Relaxed point defects in ErTiO3Cl (C2/m)

Each is one defect in a periodic cell, named by the atoms that it adds and removes. Nearby atoms may have rearranged, and its site needn't be the most stable one. Unless it was free, the lattice is the bulk crystal's, which may come from another functional.

Cl in place of one Er atom (Cl11Er9O30Ti10, charge -4), loosely relaxed in r2SCAN:
60
Lattice="2.8124 0 -9.2832 9.7645 0 0.0246 4.8823 -9.6493 0.0123" pbc="T T T"
Cl 11.528 -9.648 -8.986
Cl 11.362 -6.766 -8.524
Cl 6.472 -2.873 -8.531
Cl 6.251 -6.039 -8.381
Cl 11.132 -3.602 -8.372
Cl 11.067 -0.001 -8.372
Er 14.128 -7.733 -7.312
Er 9.256 -5.831 -7.31
Er 4.377 -3.821 -7.322
Er 9.244 -1.92 -7.324
O 8.415 -7.696 -6.937
O 3.531 -1.958 -6.947
O 13.408 -5.77 -6.83
O 8.521 -3.882 -6.847
O 8.526 -0.001 -6.831
O 10.786 -9.645 -5.76
O 5.817 -7.722 -5.753
O 5.859 -3.914 -5.758
O 10.744 -5.733 -5.747
O 10.7 -1.934 -5.739
Ti 7.67 -7.794 -5.354
Ti 2.788 -1.854 -5.363
Ti 12.473 -9.646 -5.193
O 12.953 -7.703 -5.162
O 8.088 -5.776 -5.172
Ti 12.509 -5.771 -5.189
Ti 7.626 -3.874 -5.204
O 12.971 -3.874 -5.156
O 8.07 -1.947 -5.176
O 3.073 -0.001 -5.085
O 9.39 -7.718 -4.131
O 4.506 -1.934 -4.139
Ti 4.929 -0.007 -4.12
Ti 14.727 -7.719 -3.898
O 4.433 -5.768 -3.942
Ti 9.75 -5.847 -3.937
O 9.313 -3.884 -3.93
Ti 4.87 -3.814 -3.945
Ti 9.845 -1.943 -3.912
O 9.366 -0.002 -3.929
O 6.681 -7.651 -3.377
O 11.539 -5.798 -3.39
O 6.658 -3.854 -3.4
O 11.563 -2 -3.363
O 6.684 -0.002 -3.408
O 8.871 -9.646 -2.491
O 13.8 -7.683 -2.252
O 8.866 -5.881 -2.297
O 3.983 -3.77 -2.307
O 8.918 -1.966 -2.264
Er 13.016 -5.753 -1.835
Er 8.135 -3.897 -1.846
Er 8.171 0 -1.831
Er 8.093 -7.851 -1.708
Er 3.219 -1.794 -1.723
Cl 1.124 -0.003 -1.024
Cl 11.117 -7.714 -0.901
Cl 6.23 -1.93 -0.917
Cl 6.093 -5.639 -0.841
Cl 10.98 -4.016 -0.822

Cl in place of one Er atom (Cl11Er9O30Ti10, charge -1, atomic moments summing to 0.9 μB), loosely relaxed in r2SCAN:
60
Lattice="2.8124 0 -9.2832 9.7645 0 0.0246 4.8823 -9.6493 0.0123" pbc="T T T"
Cl 11.327 -7.559 -8.403
Cl 6.382 -5.889 -8.364
Cl 11.196 -3.842 -8.373
Cl 6.385 -2.08 -8.433
Cl 11.12 -0.02 -8.411
Cl 8.816 -8.762 -8.071
Er 9.369 -5.715 -7.367
Er 4.442 -3.778 -7.393
Er 9.242 -1.925 -7.372
Er 14.181 -7.717 -7.332
O 13.344 -9.64 -6.958
O 3.527 -1.953 -6.957
O 13.398 -5.762 -6.944
O 8.488 -3.877 -6.944
O 8.586 -7.72 -6.84
O 5.895 -7.759 -5.769
O 10.782 -5.766 -5.781
O 5.88 -3.901 -5.793
O 10.723 -1.911 -5.795
O 10.742 -9.617 -5.711
Ti 2.792 -1.872 -5.375
O 8.152 -5.841 -5.259
Ti 12.565 -5.745 -5.268
Ti 7.645 -3.886 -5.264
O 8.086 -1.955 -5.254
Ti 7.581 -0.021 -5.293
O 13.024 -7.718 -5.215
O 13.02 -3.876 -5.187
Ti 7.598 -7.8 -5.067
O 7.985 -9.627 -5.011
O 4.462 -5.805 -4.01
Ti 9.828 -5.818 -3.958
Ti 4.928 -3.87 -3.973
O 9.339 -3.891 -4.022
Ti 9.861 -1.97 -3.978
O 4.488 -1.947 -4.036
Ti 4.965 -0.04 -4.008
O 9.374 -0.014 -3.986
Ti 14.635 -7.76 -3.945
O 9.36 -7.731 -3.946
O 6.718 -3.895 -3.458
O 6.692 -7.66 -3.396
O 11.601 -5.813 -3.44
O 11.582 -2.05 -3.434
O 6.736 -0.024 -3.431
O 13.875 -7.731 -2.251
O 9.001 -5.802 -2.279
O 4.135 -3.882 -2.286
O 8.988 -1.976 -2.302
O 4.161 -0.028 -2.266
Er 8.168 -3.879 -1.87
Er 3.306 -1.942 -1.891
Er 8.192 -0.052 -1.891
Er 8.236 -7.761 -1.843
Er 13.049 -5.794 -1.85
Cl 1.386 -0.15 -1.118
Cl 11.164 -7.723 -0.864
Cl 6.276 -5.791 -0.856
Cl 6.298 -1.939 -0.885
Cl 11.136 -3.942 -0.843

Cl in place of one Er atom (Cl11Er9O30Ti10, charge -3, atomic moments summing to 0.8 μB), loosely relaxed in r2SCAN:
60
Lattice="2.8124 0 -9.2832 9.7645 0 0.0246 4.8823 -9.6493 0.0123" pbc="T T T"
Cl 6.45 -0.073 -8.689
Cl 11.317 -7.067 -8.495
Cl 6.454 -2.663 -8.523
Cl 6.262 -5.895 -8.369
Cl 11.145 -3.771 -8.353
Cl 11.129 -0.001 -8.372
Er 14.171 -7.734 -7.317
Er 9.229 -5.825 -7.313
Er 4.345 -3.829 -7.326
Er 9.291 -1.911 -7.324
O 8.416 -7.705 -6.935
O 13.36 -5.787 -6.881
O 8.49 -3.862 -6.889
O 3.538 -1.945 -6.946
O 13.427 -9.647 -6.822
O 5.828 -7.717 -5.769
O 10.73 -5.762 -5.761
O 5.849 -3.884 -5.774
O 10.714 -1.929 -5.755
O 10.774 -9.638 -5.708
Ti 7.668 -7.794 -5.353
Ti 2.79 -1.847 -5.362
Ti 12.482 -9.642 -5.188
O 12.96 -7.7 -5.168
O 8.097 -5.769 -5.197
Ti 12.501 -5.774 -5.217
Ti 7.622 -3.867 -5.231
O 12.978 -3.877 -5.185
O 8.077 -1.944 -5.183
O 7.967 -9.646 -5.015
O 4.466 -1.929 -4.061
Ti 4.938 -0.003 -4.067
O 9.345 -7.715 -4.046
O 4.422 -5.765 -3.97
O 9.306 -3.877 -3.957
Ti 4.875 -3.834 -3.957
O 14.253 -9.646 -3.938
Ti 14.701 -7.712 -3.924
Ti 9.754 -5.821 -3.946
Ti 9.821 -1.939 -3.935
O 6.666 -7.605 -3.417
O 11.538 -5.792 -3.406
O 6.657 -3.853 -3.418
O 11.55 -2.033 -3.4
O 6.704 -0.001 -3.391
O 8.961 -9.642 -2.357
O 13.803 -7.679 -2.266
O 8.9 -5.839 -2.281
O 4.017 -3.803 -2.297
O 8.924 -1.961 -2.276
Er 8.128 -3.88 -1.857
Er 3.207 -1.84 -1.855
Er 13.082 -9.646 -1.811
Er 8.086 -7.795 -1.849
Er 13.003 -5.761 -1.843
Cl 6.058 -9.636 -1.11
Cl 11.118 -7.749 -0.865
Cl 6.245 -1.903 -0.878
Cl 6.138 -5.681 -0.841
Cl 11.013 -3.962 -0.83

Cl in place of one Ti atom (Cl11Er10O30Ti9, charge +1), loosely relaxed in r2SCAN:
60
Lattice="2.8124 0 -9.2832 9.7645 0 0.0246 4.8823 -9.6493 0.0123" pbc="T T T"
Cl 16.13 -9.627 -8.37
Cl 11.207 -7.678 -8.414
Cl 6.313 -5.782 -8.398
Cl 11.19 -3.843 -8.376
Cl 6.326 -1.949 -8.401
Er 14.211 -7.649 -7.368
Er 9.287 -5.771 -7.388
Er 4.425 -3.84 -7.363
Er 9.282 -1.952 -7.442
Er 9.291 -9.626 -7.335
O 13.396 -9.624 -7.049
O 8.438 -3.845 -6.995
O 3.574 -1.931 -7.002
O 8.487 -7.689 -6.932
O 13.343 -5.751 -6.927
O 5.957 -0.052 -5.906
O 5.847 -7.687 -5.767
O 10.738 -5.723 -5.79
O 5.863 -3.843 -5.777
O 10.698 -1.923 -5.826
Ti 12.546 -9.633 -5.443
Ti 2.665 -1.85 -5.378
O 3.061 -0.004 -5.357
Ti 7.666 -7.746 -5.257
Ti 12.48 -5.762 -5.268
Ti 7.659 -3.852 -5.296
O 8.124 -1.908 -5.265
O 12.966 -7.709 -5.246
O 8.104 -5.737 -5.249
O 13.058 -3.803 -5.15
Ti 14.687 -7.806 -3.963
O 4.492 -5.841 -4.002
Ti 9.78 -5.794 -3.955
Ti 4.965 -4.064 -4.002
O 9.317 -3.81 -4.009
Ti 9.773 -1.946 -3.964
O 9.214 -0.009 -3.98
O 9.224 -7.577 -3.946
O 4.654 -1.756 -3.939
Cl 5.022 -0.295 -3.698
O 11.592 -5.799 -3.454
O 6.706 -3.88 -3.451
O 11.602 -1.905 -3.486
O 6.669 -7.794 -3.427
O 6.47 -0.241 -3.344
O 4.041 -3.831 -2.372
O 4.267 -0.091 -2.354
O 13.842 -7.729 -2.266
O 9.018 -1.905 -2.251
O 9.001 -5.708 -2.231
Er 8.18 -7.615 -1.922
Er 13.019 -5.807 -1.854
Er 13.112 -9.641 -1.751
Er 8.131 -3.822 -1.846
Er 3.103 -2.058 -1.797
Cl 6.315 -9.629 -0.896
Cl 11.123 -7.764 -0.888
Cl 6.227 -5.786 -0.899
Cl 6.248 -1.937 -0.869
Cl 11.112 -3.88 -0.844

Cl in place of one Ti atom (Cl11Er10O30Ti9, charge +3), loosely relaxed in r2SCAN:
60
Lattice="2.8124 0 -9.2832 9.7645 0 0.0246 4.8823 -9.6493 0.0123" pbc="T T T"
Cl 6.325 -5.799 -8.365
Cl 11.211 -3.85 -8.353
Cl 11.197 -0.002 -8.424
Cl 11.183 -7.754 -8.336
Cl 6.3 -1.898 -8.343
Er 9.231 -9.646 -7.535
Er 14.181 -7.701 -7.366
Er 9.3 -5.831 -7.391
Er 4.417 -3.816 -7.395
Er 9.296 -1.951 -7.384
O 3.544 -1.872 -6.951
O 8.427 -7.774 -6.936
O 13.388 -5.766 -6.921
O 8.505 -3.884 -6.932
O 8.383 -0.002 -6.947
O 5.855 -7.807 -5.764
O 10.774 -5.79 -5.788
O 5.892 -3.859 -5.796
O 10.735 -1.847 -5.755
O 10.522 -9.644 -5.632
Ti 12.523 -9.646 -5.286
Ti 7.624 -7.652 -5.269
Ti 12.534 -5.827 -5.28
Ti 7.656 -3.818 -5.288
Ti 2.735 -1.993 -5.287
O 12.952 -7.727 -5.21
O 8.179 -5.826 -5.184
O 13.066 -3.818 -5.169
O 8.073 -1.921 -5.221
O 8.197 -9.648 -5.019
O 9.451 -7.93 -4.081
O 4.598 -1.691 -4.115
Cl 4.826 -0.013 -4.1
O 4.534 -5.841 -4.018
Ti 9.904 -5.632 -3.982
Ti 5.024 -4.039 -3.997
O 9.416 -3.814 -4.003
O 9.152 -0.002 -3.989
Ti 14.709 -7.763 -3.89
Ti 9.827 -1.898 -3.9
O 11.216 -9.648 -3.498
O 6.766 -3.927 -3.454
O 6.719 -7.735 -3.429
O 11.648 -5.728 -3.444
O 11.607 -1.917 -3.418
O 4.114 -0.006 -2.633
O 8.989 -5.827 -2.377
O 4.101 -3.817 -2.4
O 13.808 -7.754 -2.256
O 8.927 -1.898 -2.268
Er 7.978 0 -1.862
Er 8.196 -7.704 -1.847
Er 13.064 -5.776 -1.806
Er 8.176 -3.876 -1.816
Er 3.307 -1.95 -1.846
Cl 1.444 -0.003 -0.961
Cl 11.055 -7.715 -0.867
Cl 6.269 -5.808 -0.878
Cl 11.153 -3.844 -0.865
Cl 6.173 -1.938 -0.881

Cl in place of one Ti atom (Cl11Er10O30Ti9, charge -1), loosely relaxed in r2SCAN:
60
Lattice="2.8124 0 -9.2832 9.7645 0 0.0246 4.8823 -9.6493 0.0123" pbc="T T T"
Cl 6.31 -1.97 -8.461
Cl 11.185 -7.722 -8.447
Cl 6.334 -5.773 -8.405
Cl 11.181 -3.852 -8.394
Cl 16.176 -9.632 -8.332
Er 9.248 -5.771 -7.392
Er 4.373 -3.877 -7.391
Er 9.297 -1.95 -7.387
Er 14.247 -7.674 -7.342
Er 4.438 -0.006 -7.315
O 13.431 -9.63 -7.03
O 13.306 -5.807 -7.017
O 8.415 -3.832 -6.987
O 3.583 -1.951 -6.973
O 8.509 -7.705 -6.93
O 6.001 -0.055 -5.926
O 5.884 -7.65 -5.766
O 10.696 -5.77 -5.82
O 5.808 -3.883 -5.803
O 10.69 -1.982 -5.788
Ti 12.55 -9.602 -5.407
O 3.043 -0.015 -5.377
O 13.03 -7.71 -5.292
Ti 12.469 -5.783 -5.315
O 8.06 -5.728 -5.271
Ti 7.59 -3.861 -5.297
O 12.93 -3.934 -5.3
Ti 2.727 -1.868 -5.304
O 8.069 -1.887 -5.25
Ti 7.698 -7.787 -5.239
O 14.196 -9.628 -3.982
Ti 14.698 -7.729 -3.975
O 9.213 -7.579 -3.976
O 4.394 -5.814 -4.023
Ti 9.749 -5.791 -3.991
Ti 4.841 -3.913 -3.99
O 9.247 -3.828 -4.006
O 4.171 -2.131 -3.993
Ti 9.74 -1.93 -3.995
O 11.546 -5.807 -3.484
O 6.625 -3.798 -3.471
O 6.686 -7.765 -3.427
O 11.484 -1.907 -3.438
Cl 5.419 -0.394 -3.437
O 11.653 -9.183 -3.302
O 8.949 -1.914 -2.278
O 13.925 -7.702 -2.239
O 8.985 -5.734 -2.247
O 4.089 -3.934 -2.229
O 4.356 -0.075 -2.216
Er 8.222 -7.675 -1.957
Er 12.977 -5.835 -1.893
Er 8.09 -3.836 -1.902
Er 3.193 -2.049 -1.945
Er 13.215 -9.617 -1.742
Cl 6.268 -5.798 -0.887
Cl 11.098 -3.869 -0.87
Cl 1.455 -0.012 -0.918
Cl 11.168 -7.708 -0.793
Cl 6.313 -1.888 -0.83

Cl in place of one Ti atom (Cl11Er10O30Ti9, charge -3), loosely relaxed in r2SCAN:
60
Lattice="2.8124 0 -9.2832 9.7645 0 0.0246 4.8823 -9.6493 0.0123" pbc="T T T"
Cl 6.253 -1.977 -8.458
Cl 11.135 -7.672 -8.441
Cl 6.364 -5.74 -8.413
Cl 11.254 -3.914 -8.399
Cl 11.21 0 -8.309
Er 9.27 -5.774 -7.384
Er 4.385 -3.878 -7.397
Er 4.362 -0.001 -7.382
Er 14.22 -7.713 -7.326
Er 9.343 -1.941 -7.335
O 8.535 -0.003 -7.083
O 8.471 -7.693 -6.969
O 13.325 -5.81 -7.015
O 8.442 -3.842 -7.03
O 3.593 -1.957 -6.976
O 5.915 0 -6.021
O 5.886 -7.579 -5.804
O 10.724 -5.777 -5.818
O 5.842 -3.876 -5.834
O 10.774 -2.077 -5.788
O 7.882 -9.647 -5.398
Ti 7.537 -0.001 -5.43
Ti 7.693 -7.772 -5.254
O 13.016 -7.732 -5.322
Ti 12.505 -5.801 -5.306
O 8.091 -5.71 -5.314
O 12.973 -3.942 -5.301
Ti 7.621 -3.844 -5.322
Ti 2.815 -1.865 -5.261
O 8.139 -1.923 -5.334
O 9.603 -0.003 -4.156
Ti 14.684 -7.772 -4.031
O 9.161 -7.547 -4.01
O 4.395 -5.815 -4.034
Ti 9.751 -5.783 -3.993
Ti 4.87 -3.877 -4.006
O 9.278 -3.839 -4.02
O 4.28 -2.11 -4.022
Ti 9.809 -1.887 -4.041
O 7.195 -0.014 -3.59
O 6.66 -7.703 -3.463
O 11.557 -5.825 -3.482
O 6.677 -3.827 -3.496
O 11.548 -1.936 -3.446
Cl 5.533 -0.013 -2.778
O 13.862 -7.755 -2.309
O 4.14 -3.928 -2.255
O 8.987 -1.898 -2.318
O 9.021 -5.726 -2.242
Er 3.256 -1.985 -1.95
Er 8.133 -7.663 -1.94
Er 13.029 -5.832 -1.933
Er 8.149 -3.822 -1.947
O 8.818 -9.647 -1.783
Er 8.223 -0.002 -1.772
Cl 6.119 -9.644 -0.86
Cl 6.252 -5.796 -0.907
Cl 11.138 -3.857 -0.898
Cl 11.201 -7.514 -0.704
Cl 6.319 -2.131 -0.732

Cl in place of one Ti atom (Cl11Er10O30Ti9, charge -5), loosely relaxed in r2SCAN:
60
Lattice="2.8124 0 -9.2832 9.7645 0 0.0246 4.8823 -9.6493 0.0123" pbc="T T T"
Cl 11.219 -7.573 -8.452
Cl 6.338 -2.079 -8.465
Cl 16.058 -9.647 -8.423
Cl 6.393 -5.805 -8.379
Cl 11.273 -3.839 -8.365
Er 9.409 -9.646 -7.459
Er 9.335 -5.722 -7.372
Er 4.454 -3.929 -7.386
Er 14.223 -7.792 -7.295
Er 9.349 -1.856 -7.3
O 8.576 -7.633 -7.008
O 13.372 -5.85 -6.989
O 8.489 -3.798 -7.002
O 3.701 -2.014 -7.02
O 8.554 -0.001 -6.943
O 6.003 -0.003 -6.067
O 7.987 -9.648 -5.934
O 5.926 -7.743 -5.773
O 10.773 -5.736 -5.802
O 5.892 -3.911 -5.814
O 10.817 -1.909 -5.751
Ti 7.761 -7.838 -5.308
Ti 12.546 -5.798 -5.281
O 8.153 -5.729 -5.332
O 13.035 -3.916 -5.323
Ti 7.666 -3.849 -5.292
Ti 2.892 -1.815 -5.322
O 13.032 -7.703 -5.219
O 8.156 -1.947 -5.229
Ti 7.497 -0.002 -5.149
O 9.259 -7.627 -4.051
O 4.383 -2.028 -4.064
O 4.394 -5.762 -4.018
Ti 9.778 -5.839 -3.979
O 9.279 -3.888 -4.001
Ti 4.899 -3.817 -3.991
O 14.32 -9.646 -3.915
Ti 14.762 -7.664 -3.935
Ti 9.893 -1.99 -3.936
Cl 2.411 -0.011 -3.59
O 11.585 -5.825 -3.466
O 6.705 -3.829 -3.476
O 6.827 -0.002 -3.479
O 6.653 -7.193 -3.427
O 11.538 -2.477 -3.399
O 4.19 -3.857 -2.253
O 9.02 -1.97 -2.252
O 13.901 -7.676 -2.244
O 9.07 -5.794 -2.24
Er 13.064 -9.647 -1.954
Er 8.313 -7.859 -1.959
Er 3.441 -1.787 -1.969
Er 13.044 -5.759 -1.91
Er 8.163 -3.889 -1.923
O 9.134 -9.645 -1.467
Cl 6.141 -9.64 -0.792
Cl 11.253 -7.619 -0.801
Cl 6.286 -5.707 -0.827
Cl 11.164 -3.948 -0.807
Cl 6.368 -2.036 -0.81

Cl in place of one Ti atom (Cl11Er10O30Ti9, charge -2, atomic moments summing to 0.9 μB), loosely relaxed in r2SCAN:
60
Lattice="2.8124 0 -9.2832 9.7645 0 0.0246 4.8823 -9.6493 0.0123" pbc="T T T"
Cl 11.174 -7.695 -8.45
Cl 6.281 -1.962 -8.454
Cl 6.327 -5.789 -8.428
Cl 11.222 -3.876 -8.39
Cl 16.144 -9.643 -8.285
Er 14.225 -7.705 -7.353
Er 9.267 -5.765 -7.382
Er 4.378 -3.877 -7.394
Er 9.329 -1.94 -7.356
Er 9.28 -9.648 -7.322
O 13.42 -9.645 -7.039
O 8.497 -7.692 -6.951
O 13.315 -5.813 -7.026
O 8.424 -3.831 -7.015
O 3.6 -1.951 -6.968
O 10.843 -9.647 -5.951
O 5.885 -7.631 -5.805
O 10.712 -5.769 -5.818
O 5.829 -3.891 -5.824
O 10.744 -2.02 -5.788
Ti 12.475 -9.629 -5.394
O 3.031 0 -5.385
O 13.033 -7.723 -5.314
Ti 12.492 -5.792 -5.318
O 8.078 -5.713 -5.304
Ti 7.607 -3.853 -5.312
O 12.954 -3.94 -5.309
Ti 2.787 -1.866 -5.275
O 8.109 -1.898 -5.289
Ti 7.697 -7.774 -5.249
O 14.375 -9.645 -4.035
Ti 14.689 -7.743 -4.023
O 9.178 -7.542 -3.987
O 4.387 -5.815 -4.045
Ti 9.754 -5.779 -3.988
Ti 4.866 -3.897 -4.001
O 9.263 -3.832 -4.024
O 4.248 -2.138 -4.014
Ti 9.788 -1.914 -4.024
O 6.669 -7.679 -3.468
O 11.556 -5.828 -3.488
O 6.661 -3.814 -3.485
O 11.99 -9.493 -3.448
O 11.531 -1.957 -3.447
Cl 5.445 -0.177 -3.088
O 13.943 -7.711 -2.272
O 9.008 -1.92 -2.293
O 9.018 -5.706 -2.234
O 4.127 -3.949 -2.242
O 3.948 -0.004 -2.045
Er 8.129 -7.62 -1.941
Er 13.002 -5.845 -1.922
Er 8.121 -3.815 -1.919
Er 3.226 -2.04 -1.943
Er 13.282 -9.632 -1.715
Cl 6.26 -5.767 -0.883
Cl 11.127 -3.884 -0.881
Cl 1.343 -0.005 -0.878
Cl 11.204 -7.755 -0.836
Cl 6.34 -1.975 -0.76

Cl in place of one Ti atom (Cl11Er10O30Ti9, charge -4, atomic moments summing to 0.8 μB), loosely relaxed in r2SCAN:
60
Lattice="2.8124 0 -9.2832 9.7645 0 0.0246 4.8823 -9.6493 0.0123" pbc="T T T"
Cl 11.233 -7.617 -8.419
Cl 6.384 -5.808 -8.427
Cl 11.275 -3.836 -8.409
Cl 6.333 -2.023 -8.434
Cl 11.148 -0.006 -8.383
Er 9.319 -9.644 -7.386
Er 9.333 -5.715 -7.389
Er 4.442 -3.928 -7.396
Er 14.206 -7.794 -7.321
Er 9.339 -1.856 -7.323
O 8.544 -7.629 -6.997
O 13.364 -5.851 -7.011
O 8.482 -3.796 -7.026
O 3.668 -2.008 -6.989
O 8.511 -0.004 -6.96
O 10.83 -9.646 -5.992
O 5.914 -7.715 -5.802
O 10.77 -5.739 -5.82
O 5.89 -3.908 -5.835
O 10.808 -1.924 -5.774
O 7.928 -9.637 -5.749
O 8.154 -5.716 -5.357
Ti 7.741 -7.767 -5.309
Ti 12.552 -5.808 -5.301
O 13.037 -3.933 -5.342
Ti 7.672 -3.833 -5.314
Ti 2.871 -1.855 -5.299
O 13.04 -7.723 -5.232
O 8.166 -1.93 -5.238
Ti 7.479 0.001 -5.179
Ti 14.759 -7.693 -3.972
O 9.241 -7.574 -4.026
O 4.392 -5.785 -4.049
Ti 9.792 -5.805 -4.013
Ti 4.914 -3.859 -4.028
O 9.275 -3.87 -4.032
O 4.372 -2.085 -4.032
Ti 9.891 -1.971 -3.974
O 9.604 -0.002 -3.93
O 6.677 -7.226 -3.487
O 11.587 -5.82 -3.491
O 6.709 -3.841 -3.503
O 11.567 -2.457 -3.468
O 6.938 -0.007 -3.464
Cl 2.635 -0.022 -3.264
O 13.926 -7.688 -2.266
O 4.215 -3.946 -2.256
O 9.06 -1.964 -2.265
O 9.09 -5.719 -2.244
Er 8.244 -7.645 -1.908
Er 13.026 -5.814 -1.928
Er 8.148 -3.841 -1.942
Er 3.379 -2.024 -1.91
Er 8.262 -0.002 -1.917
O 4.202 -0.005 -1.533
Cl 6.32 -5.751 -0.858
Cl 6.319 -1.983 -0.856
Cl 11.202 -7.68 -0.85
Cl 11.198 -3.9 -0.845
Cl 6.097 -9.589 -0.694

Er in place of one O atom (Cl10Er11O29Ti10, charge +1), loosely relaxed in r2SCAN:
60
Lattice="2.8124 0 -9.2832 9.7645 0 0.0246 4.8823 -9.6493 0.0123" pbc="T T T"
Cl 11.197 -7.731 -8.392
Cl 6.387 -5.842 -8.351
Cl 6.315 -1.921 -8.404
Cl 11.253 0 -8.391
Cl 11.267 -3.805 -8.339
Er 4.455 -0.002 -7.511
Er 9.345 -5.747 -7.411
Er 4.463 -3.898 -7.42
Er 14.306 -7.794 -7.291
Er 9.418 -1.855 -7.31
O 8.539 -7.737 -6.958
O 13.431 -5.864 -6.987
O 8.551 -3.786 -6.995
O 3.65 -1.912 -6.97
O 13.341 -9.648 -6.936
O 5.833 -0.002 -5.861
O 10.79 -5.783 -5.821
O 5.908 -3.865 -5.832
O 5.961 -8.064 -5.656
O 10.836 -1.583 -5.648
Ti 7.746 -7.505 -5.316
Ti 12.561 -5.83 -5.329
O 8.202 -5.673 -5.309
O 13.087 -3.977 -5.301
Ti 7.676 -3.815 -5.336
Ti 2.855 -2.144 -5.325
Ti 12.478 -9.641 -5.244
O 13.047 -7.734 -5.21
O 8.155 -1.913 -5.224
Ti 9.754 -9.648 -4.091
Er 6.623 -9.647 -3.964
O 9.391 -7.669 -4.034
O 4.46 -5.773 -4.035
Ti 9.883 -5.792 -3.981
Ti 4.994 -3.856 -3.991
O 9.359 -3.886 -4.012
O 4.506 -1.978 -4.048
Ti 14.59 -7.606 -3.858
Ti 9.688 -2.045 -3.881
O 9.308 -0.004 -3.861
O 11.556 -9.641 -3.489
O 11.638 -5.799 -3.473
O 6.754 -3.858 -3.484
O 6.741 -7.498 -3.403
O 11.609 -2.148 -3.393
O 3.667 0.001 -2.613
O 9.064 -5.746 -2.274
O 4.175 -3.905 -2.289
O 13.827 -7.685 -2.18
O 8.93 -1.965 -2.202
Er 12.967 -9.648 -1.852
Er 8.229 -7.617 -1.825
Er 12.995 -5.757 -1.817
Er 8.116 -3.898 -1.829
Er 3.339 -2.032 -1.84
Cl 1.31 -0.005 -0.987
Cl 6.294 -5.763 -0.854
Cl 11.081 -7.778 -0.834
Cl 11.173 -3.886 -0.84
Cl 6.192 -1.87 -0.849

Er in place of one O atom (Cl10Er11O29Ti10, charge +3), loosely relaxed in r2SCAN:
60
Lattice="2.8124 0 -9.2832 9.7645 0 0.0246 4.8823 -9.6493 0.0123" pbc="T T T"
Cl 11.216 -7.719 -8.354
Cl 6.335 -1.93 -8.369
Cl 11.261 0 -8.374
Cl 6.379 -5.823 -8.34
Cl 11.262 -3.825 -8.328
Er 9.331 -5.73 -7.451
Er 4.446 -3.917 -7.462
Er 4.523 -0.002 -7.508
Er 14.316 -7.789 -7.319
Er 9.432 -1.86 -7.333
O 8.53 -7.747 -6.984
O 13.414 -5.868 -6.981
O 8.533 -3.782 -6.994
O 3.646 -1.904 -6.993
O 8.48 0.001 -6.925
O 10.756 -5.803 -5.829
O 5.871 -3.842 -5.84
O 5.875 -0.005 -5.816
O 5.96 -8.027 -5.639
O 10.843 -1.621 -5.627
Ti 7.752 -7.501 -5.382
Ti 12.515 -5.837 -5.358
Ti 7.632 -3.814 -5.371
Ti 2.87 -2.148 -5.387
O 8.134 -5.694 -5.321
O 13.023 -3.955 -5.305
O 13.06 -7.729 -5.175
O 8.182 -1.919 -5.188
Ti 7.661 0.001 -5.248
O 9.34 -7.716 -4.121
O 4.496 -5.724 -4.069
O 9.376 -3.927 -4.058
O 4.458 -1.932 -4.119
Ti 4.973 -0.001 -4.051
Ti 9.875 -5.842 -3.976
Ti 4.993 -3.81 -3.991
Ti 14.588 -7.494 -3.883
Ti 9.711 -2.159 -3.902
Er 6.648 -9.648 -3.845
O 14.259 -9.648 -3.834
O 11.624 -5.823 -3.484
O 6.743 -3.827 -3.498
O 11.599 -9.646 -3.447
O 6.699 -7.57 -3.347
O 11.586 -2.078 -3.339
O 8.596 -9.645 -2.571
O 9.029 -5.774 -2.307
O 4.145 -3.878 -2.319
O 8.929 -2.005 -2.257
O 13.808 -7.643 -2.24
Er 12.962 -5.735 -1.788
Er 8.083 -3.911 -1.804
Er 3.345 -2.02 -1.759
Er 8.158 -0.002 -1.846
Er 8.22 -7.627 -1.742
Cl 1.311 -0.001 -0.964
Cl 6.268 -5.775 -0.869
Cl 11.15 -3.871 -0.856
Cl 6.205 -1.877 -0.856
Cl 11.087 -7.773 -0.842

Er in place of one O atom (Cl10Er11O29Ti10, charge +5), loosely relaxed in r2SCAN:
60
Lattice="2.8124 0 -9.2832 9.7645 0 0.0246 4.8823 -9.6493 0.0123" pbc="T T T"
Cl 6.386 -1.764 -8.392
Cl 11.203 -0.029 -8.376
Cl 11.101 -7.931 -8.26
Cl 6.274 -5.752 -8.325
Cl 11.257 -3.798 -8.326
Er 8.87 -9.545 -7.873
Er 4.289 -3.957 -7.488
Er 14.224 -7.652 -7.431
Er 9.353 -5.848 -7.369
Er 9.318 -1.99 -7.438
O 13.42 -9.629 -6.965
O 13.261 -5.82 -6.977
O 8.496 -3.914 -6.961
O 8.417 -7.755 -6.947
O 3.924 -1.796 -6.826
O 5.858 -7.769 -5.762
O 5.885 -3.811 -5.833
O 10.774 -1.89 -5.818
Er 5.923 -1.722 -5.792
O 10.742 -5.826 -5.726
Ti 7.593 -7.724 -5.26
Ti 12.496 -5.746 -5.262
Ti 7.756 -4.05 -5.275
O 12.991 -3.847 -5.259
O 8.102 -1.944 -5.306
Ti 12.992 -9.463 -5.213
O 13.086 -7.641 -5.19
O 8.137 -5.854 -5.224
Ti 2.71 -1.985 -5.243
O 8.115 -9.631 -5.072
O 11.26 -9.643 -4.504
O 9.363 -3.886 -4.071
O 4.539 -1.933 -4.051
O 4.495 -5.762 -4.008
Ti 9.816 -2.036 -3.969
O 14.292 -9.641 -3.918
O 9.339 -7.678 -3.874
Ti 14.776 -7.588 -3.855
Ti 9.881 -5.797 -3.868
Ti 4.945 -3.941 -3.872
Ti 9.502 -9.512 -3.79
O 6.73 -3.868 -3.489
O 11.617 -2.02 -3.473
O 6.756 -7.602 -3.406
O 11.638 -5.763 -3.408
O 13.849 -7.706 -2.251
O 8.964 -1.947 -2.342
O 9.023 -5.717 -2.216
O 4.131 -3.872 -2.24
O 8.894 -9.64 -2.121
Er 8.096 -3.839 -1.799
Er 3.244 -1.998 -1.823
Er 8.283 -0.007 -1.765
Er 8.153 -7.591 -1.723
Er 13.012 -5.795 -1.746
Cl 1.252 -0.02 -1.144
Cl 6.271 -1.83 -0.955
Cl 11.125 -7.806 -0.908
Cl 11.132 -3.795 -0.86
Cl 6.251 -5.78 -0.804
